Relaxed structures from a DFT study of WCl5 adsorbed on amorphous SiO2 with 4.1 Si-CH3 per nm²

They can include metastable forms and reference structures, such as a clean host or a free molecule. Learned potentials proposed many of the starting structures, and made any amorphous part.

A slab (C6Cl5H24O54Si29W, net moment 1 μB), relaxed in r2SCAN+rVV10 with the first 34 atoms held:
119
Lattice="12.0481 0 0 -0.1842 12.0409 0 0 0 32" pbc="T T F"
H 6.495 8.504 5
H 1.397 2.37 5.221
H 5.891 4.253 5.189
H 11.44 11.547 5.236
O 0.269 11.591 5.618
O 0.771 2.226 5.933
O 8.161 3.645 6.092
H 10.633 4.226 6.212
Si 6.606 3.958 6.436
Si 6.571 8.685 6.449
Si 0.771 0.764 6.654
O 7.192 10.182 6.744
H 2.94 4.14 6.884
Si 9.444 3.98 7.027
O 5.941 2.668 7.147
O 7.549 7.546 7.092
O 5.076 8.57 7.086
O 2.237 0.405 7.21
O 6.488 5.182 7.481
O 9.145 0.083 7.704
O 11.695 0.874 7.784
O 9.067 5.368 7.81
O 3.884 10.753 7.875
O 9.703 2.679 7.951
Si 7.654 6.183 7.968
Si 7.948 10.878 8
Si 3.326 0.06 8.346
Si 10.2 1.178 8.301
Si 4.285 9.267 8.312
O 8.806 9.659 8.647
O 2.967 8.441 8.835
O 6.863 11.426 9.101
O 5.329 9.28 9.562
O 2.308 11.819 9.685
Si 2.993 4.297 8.333
O 2.984 5.893 8.468
O 4.466 1.165 8.655
Si 5.352 2.517 8.662
O 4.363 3.743 8.985
O 1.777 3.615 9.166
O 7.338 6.44 9.534
Si 2.861 7.026 9.58
O 6.507 2.615 9.806
O 10.33 1.086 9.901
Si 9.215 9.484 10.21
O 1.429 6.831 10.318
O 10.689 10.042 10.493
O 11.686 3.282 10.559
O 4.157 7.015 10.566
Si 1.256 3.327 10.676
O 9.042 7.969 10.71
Si 7.094 11.456 10.712
O 8.994 3.147 10.811
Si 10.419 2.344 10.922
Si 4.987 8.387 10.909
Si 7.554 2.403 11.025
Si 7.709 7.081 10.971
Si 2.017 0.296 11.139
O 7.919 0.838 11.068
O 8.184 10.347 11.094
O 1.925 1.933 11.214
O 0.356 11.782 11.405
O 6.425 7.951 11.51
O 1.627 4.595 11.663
O 5.864 11.229 11.734
Si 1.16 6.161 11.768
O 3.966 9.231 11.833
Si 11.408 10.6 11.828
O 8.075 6.014 12.106
O 2.808 11.652 12.242
O 10.717 1.799 12.397
O 11.699 6.274 12.366
O 0.173 9.308 12.377
O 7.01 2.726 12.522
O 1.93 7.182 12.797
Si 3.387 10.289 12.919
O 10.371 11.25 12.904
H 10.314 4.276 13.128
H 8.834 3.439 13.313
Si 1.153 8.508 13.377
Si 5.978 11.197 13.398
Si 10.287 0.718 13.529
Si 8.571 5.845 13.662
H 7.125 9.098 13.652
H 8.306 10.397 13.71
C 9.424 4.219 13.755
O 2.275 9.544 13.834
O 6.171 0.677 13.922
O 8.72 1.015 13.855
Si 7.295 1.829 13.895
O 4.562 10.634 13.94
Si 11.373 6.5 13.98
O 9.807 6.88 14.044
C 7.308 10.108 14.022
H 0.121 4.187 14.259
H 6.297 5.557 14.547
O 0.142 7.891 14.538
H 6.839 7.229 14.691
H 0.322 0.857 14.801
H 9.729 3.935 14.761
C 7.154 6.188 14.789
C 0.121 5.087 14.873
C 11.309 0.992 15.024
H 1.161 5.367 15.056
H 7.263 10.086 15.114
H 11.168 2.01 15.392
C 7.044 2.782 15.445
H 6.031 3.191 15.452
H 7.741 3.589 15.639
H 11.054 0.302 15.829
H 11.723 4.859 15.838
H 7.429 6.026 15.833
Cl 10.104 9.608 15.861
H 7.108 2.069 16.27
Cl 1.091 10.551 16.45
W 11.897 8.647 16.853
Cl 1.742 7.404 17.016
Cl 10.573 6.767 17.285
Cl 11.63 9.283 18.982

A slab (C6Cl5H24O54Si29W, net moment 1 μB), relaxed in r2SCAN+rVV10 with the first 34 atoms held:
119
Lattice="12.0481 0 0 -0.1842 12.0409 0 0 0 32" pbc="T T F"
H 6.495 8.504 5
H 1.397 2.37 5.221
H 5.891 4.253 5.189
H 11.44 11.547 5.236
O 0.269 11.591 5.618
O 0.771 2.226 5.933
O 8.161 3.645 6.092
H 10.633 4.226 6.212
Si 6.606 3.958 6.436
Si 6.571 8.685 6.449
Si 0.771 0.764 6.654
O 7.192 10.182 6.744
H 2.94 4.14 6.884
Si 9.444 3.98 7.027
O 5.941 2.668 7.147
O 7.549 7.546 7.092
O 5.076 8.57 7.086
O 2.237 0.405 7.21
O 6.488 5.182 7.481
O 9.145 0.083 7.704
O 11.695 0.874 7.784
O 9.067 5.368 7.81
O 3.884 10.753 7.875
O 9.703 2.679 7.951
Si 7.654 6.183 7.968
Si 7.948 10.878 8
Si 3.326 0.06 8.346
Si 10.2 1.178 8.301
Si 4.285 9.267 8.312
O 8.806 9.659 8.647
O 2.967 8.441 8.835
O 6.863 11.426 9.101
O 5.329 9.28 9.562
O 2.308 11.819 9.685
Si 2.994 4.306 8.335
O 2.984 5.9 8.478
O 4.468 1.165 8.659
Si 5.355 2.519 8.665
O 4.364 3.745 8.984
O 1.776 3.632 9.172
O 7.335 6.454 9.528
Si 2.848 7.03 9.594
O 6.512 2.624 9.812
O 10.332 1.086 9.902
Si 9.226 9.488 10.204
O 1.423 6.82 10.343
O 10.703 10.056 10.441
O 11.708 3.27 10.588
O 4.15 7.025 10.578
Si 1.278 3.344 10.69
O 9.05 7.976 10.714
Si 7.101 11.451 10.712
O 9.014 3.139 10.821
Si 10.437 2.332 10.936
Si 4.989 8.39 10.91
Si 7.567 2.407 11.027
Si 7.714 7.086 10.964
Si 2.028 0.326 11.129
O 7.912 0.838 11.069
O 8.203 10.355 11.092
O 1.977 1.959 11.214
O 0.344 11.861 11.367
O 6.429 7.955 11.51
O 1.655 4.599 11.684
O 5.881 11.204 11.745
Si 1.171 6.162 11.812
O 3.978 9.244 11.842
Si 11.454 10.617 11.756
O 8.073 5.992 12.075
O 0.33 9.366 12.198
O 2.811 11.674 12.238
O 10.729 1.773 12.411
O 7.046 2.729 12.534
O 11.723 6.208 12.45
O 1.955 7.211 12.801
Si 3.388 10.309 12.908
O 10.407 11.201 12.866
H 10.394 4.313 13.195
H 8.908 3.455 13.301
Si 1.161 8.558 13.328
Si 6.005 11.183 13.406
Si 10.31 0.658 13.512
Si 8.571 5.85 13.633
H 7.112 9.066 13.666
H 8.32 10.337 13.711
O 8.747 0.975 13.849
C 9.469 4.244 13.768
O 2.276 9.594 13.847
O 6.198 0.67 13.905
Si 7.335 1.812 13.892
O 4.563 10.651 13.948
Si 11.326 6.655 14.011
O 9.734 6.963 14.005
C 7.317 10.072 14.035
O 0.065 8.048 14.394
H 6.296 5.448 14.466
H 6.741 7.149 14.598
C 7.109 6.129 14.727
H 0.34 0.67 14.804
H 9.719 3.962 14.789
H -0.06 4.398 14.859
C 11.33 0.823 15.03
H 7.282 10.056 15.126
C 11.956 5.418 15.238
H 11.215 1.809 15.483
C 7.091 2.75 15.452
H 6.064 3.121 15.481
H 0.922 5.71 15.516
H 7.762 3.582 15.629
H 11.044 0.073 15.771
Cl 3.285 0.739 15.803
H 7.35 5.994 15.783
H 11.357 5.424 16.152
H 7.197 2.036 16.273
Cl 4.157 8.818 16.559
Cl 1.32 10.322 16.885
W 3.547 10.93 16.983
Cl 5.78 11.546 17.138
Cl 3.325 11.285 19.175

A slab (C6Cl5H24O54Si29W, net moment 1 μB), relaxed in r2SCAN+rVV10 with the first 34 atoms held:
119
Lattice="12.0481 0 0 -0.1842 12.0409 0 0 0 32" pbc="T T F"
H 6.495 8.504 5
H 1.397 2.37 5.221
H 5.891 4.253 5.189
H 11.44 11.547 5.236
O 0.269 11.591 5.618
O 0.771 2.226 5.933
O 8.161 3.645 6.092
H 10.633 4.226 6.212
Si 6.606 3.958 6.436
Si 6.571 8.685 6.449
Si 0.771 0.764 6.654
O 7.192 10.182 6.744
H 2.94 4.14 6.884
Si 9.444 3.98 7.027
O 5.941 2.668 7.147
O 7.549 7.546 7.092
O 5.076 8.57 7.086
O 2.237 0.405 7.21
O 6.488 5.182 7.481
O 9.145 0.083 7.704
O 11.695 0.874 7.784
O 9.067 5.368 7.81
O 3.884 10.753 7.875
O 9.703 2.679 7.951
Si 7.654 6.183 7.968
Si 7.948 10.878 8
Si 3.326 0.06 8.346
Si 10.2 1.178 8.301
Si 4.285 9.267 8.312
O 8.806 9.659 8.647
O 2.967 8.441 8.835
O 6.863 11.426 9.101
O 5.329 9.28 9.562
O 2.308 11.819 9.685
Si 2.994 4.305 8.335
O 2.985 5.9 8.478
O 4.468 1.165 8.659
Si 5.356 2.519 8.666
O 4.364 3.745 8.984
O 1.776 3.632 9.172
O 7.335 6.453 9.528
Si 2.848 7.03 9.594
O 6.512 2.623 9.813
O 10.332 1.086 9.902
Si 9.226 9.487 10.204
O 1.422 6.819 10.343
O 10.703 10.055 10.44
O 11.708 3.269 10.588
O 4.15 7.025 10.578
Si 1.278 3.343 10.69
O 9.05 7.975 10.714
Si 7.101 11.45 10.712
O 9.014 3.138 10.822
Si 10.438 2.331 10.937
Si 4.989 8.39 10.91
Si 7.567 2.406 11.028
Si 7.714 7.085 10.964
Si 2.028 0.325 11.129
O 7.913 0.836 11.07
O 8.202 10.354 11.092
O 1.977 1.959 11.215
O 0.345 11.859 11.367
O 6.429 7.954 11.51
O 1.655 4.599 11.684
O 5.88 11.204 11.745
Si 1.171 6.161 11.812
O 3.98 9.244 11.843
Si 11.454 10.615 11.755
O 8.073 5.992 12.075
O 0.33 9.364 12.198
O 2.811 11.673 12.238
O 10.73 1.771 12.412
O 11.723 6.207 12.449
O 7.046 2.726 12.537
O 1.955 7.21 12.8
Si 3.388 10.309 12.908
O 10.407 11.199 12.864
H 10.394 4.313 13.195
H 8.909 3.454 13.303
Si 1.162 8.556 13.328
Si 6.007 11.18 13.406
Si 10.312 0.656 13.513
Si 8.57 5.85 13.633
H 7.115 9.062 13.646
H 8.321 10.334 13.709
C 9.469 4.244 13.769
O 2.276 9.593 13.846
O 6.202 0.666 13.909
O 8.75 0.973 13.852
Si 7.337 1.809 13.895
O 4.564 10.65 13.949
Si 11.326 6.654 14.011
O 9.734 6.962 14.005
C 7.318 10.063 14.028
O 0.065 8.046 14.393
H 6.294 5.452 14.463
H 6.743 7.152 14.599
C 7.108 6.13 14.726
H 0.345 0.663 14.798
H 9.72 3.964 14.79
H -0.057 4.397 14.854
C 11.336 0.814 15.029
H 7.28 10.035 15.118
C 11.957 5.415 15.236
H 11.223 1.798 15.488
C 7.091 2.747 15.454
H 6.066 3.125 15.478
H 0.923 5.71 15.514
H 7.767 3.576 15.634
H 11.053 0.06 15.767
H 7.347 5.995 15.782
Cl 3.32 0.695 15.87
H 11.359 5.419 16.15
H 7.188 2.033 16.275
Cl 4.24 8.759 16.508
Cl 1.392 10.234 16.905
W 3.616 10.855 16.988
Cl 5.844 11.495 17.136
Cl 3.419 11.143 19.192

A slab (C6Cl5H24O54Si29W, net moment 1 μB), relaxed in r2SCAN+rVV10 with the first 34 atoms held:
119
Lattice="12.0481 0 0 -0.1842 12.0409 0 0 0 32" pbc="T T F"
H 6.495 8.504 5
H 1.397 2.37 5.221
H 5.891 4.253 5.189
H 11.44 11.547 5.236
O 0.269 11.591 5.618
O 0.771 2.226 5.933
O 8.161 3.645 6.092
H 10.633 4.226 6.212
Si 6.606 3.958 6.436
Si 6.571 8.685 6.449
Si 0.771 0.764 6.654
O 7.192 10.182 6.744
H 2.94 4.14 6.884
Si 9.444 3.98 7.027
O 5.941 2.668 7.147
O 7.549 7.546 7.092
O 5.076 8.57 7.086
O 2.237 0.405 7.21
O 6.488 5.182 7.481
O 9.145 0.083 7.704
O 11.695 0.874 7.784
O 9.067 5.368 7.81
O 3.884 10.753 7.875
O 9.703 2.679 7.951
Si 7.654 6.183 7.968
Si 7.948 10.878 8
Si 3.326 0.06 8.346
Si 10.2 1.178 8.301
Si 4.285 9.267 8.312
O 8.806 9.659 8.647
O 2.967 8.441 8.835
O 6.863 11.426 9.101
O 5.329 9.28 9.562
O 2.308 11.819 9.685
Si 2.998 4.306 8.334
O 2.997 5.9 8.475
O 4.47 1.164 8.659
Si 5.356 2.518 8.666
O 4.365 3.743 8.986
O 1.778 3.633 9.171
O 7.336 6.458 9.528
Si 2.851 7.029 9.591
O 6.514 2.625 9.812
O 10.333 1.085 9.902
Si 9.228 9.489 10.202
O 1.419 6.808 10.326
O 10.706 10.058 10.432
O 11.712 3.267 10.586
O 4.148 7.029 10.582
Si 1.283 3.34 10.688
O 9.049 7.979 10.717
Si 7.104 11.455 10.711
O 9.018 3.142 10.819
Si 10.44 2.333 10.934
Si 4.985 8.396 10.917
Si 7.571 2.41 11.025
Si 7.711 7.091 10.965
Si 2.034 0.323 11.133
O 7.916 0.841 11.068
O 8.209 10.361 11.09
O 1.983 1.957 11.213
O 0.345 11.864 11.365
O 6.428 7.961 11.514
O 1.657 4.597 11.682
Si 11.458 10.618 11.746
O 5.886 11.21 11.745
Si 1.17 6.158 11.798
O 3.971 9.247 11.849
O 8.076 5.993 12.071
O 0.331 9.365 12.187
O 2.808 11.668 12.245
O 10.729 1.771 12.409
O 11.723 6.203 12.441
O 7.052 2.732 12.535
O 1.952 7.215 12.775
Si 3.39 10.308 12.93
O 10.411 11.197 12.86
H 10.41 4.308 13.181
H 8.928 3.444 13.298
Si 1.166 8.557 13.313
Si 5.999 11.192 13.407
Si 10.309 0.653 13.504
Si 8.579 5.841 13.624
H 8.309 10.303 13.59
O 8.747 0.968 13.847
C 9.487 4.24 13.757
O 6.195 0.678 13.916
Si 7.338 1.813 13.89
H 7.077 9.081 13.875
O 2.263 9.595 13.859
Si 11.332 6.65 14.001
O 9.739 6.956 14.005
O 4.574 10.648 13.95
C 7.343 10.124 14.054
O 0.067 8.047 14.381
H 6.321 5.395 14.468
H 6.715 7.103 14.579
C 7.117 6.097 14.72
H 0.341 0.699 14.79
H 9.741 3.966 14.779
H 11.976 4.395 14.874
C 11.328 0.817 15.023
H 7.438 10.272 15.132
C -0.073 5.423 15.231
H 11.19 1.793 15.493
C 7.114 2.746 15.457
H 6.099 3.148 15.491
H 0.958 5.699 15.464
Cl 3.687 6.83 15.475
H 7.81 3.555 15.644
H 11.06 0.05 15.752
H 7.358 5.982 15.779
H 11.408 5.463 16.164
H 7.2 2.022 16.272
Cl 5.605 8.871 16.982
Cl 1.692 8.792 17.14
W 3.673 7.884 17.529
Cl 3.809 5.872 18.509
Cl 3.805 8.867 19.616
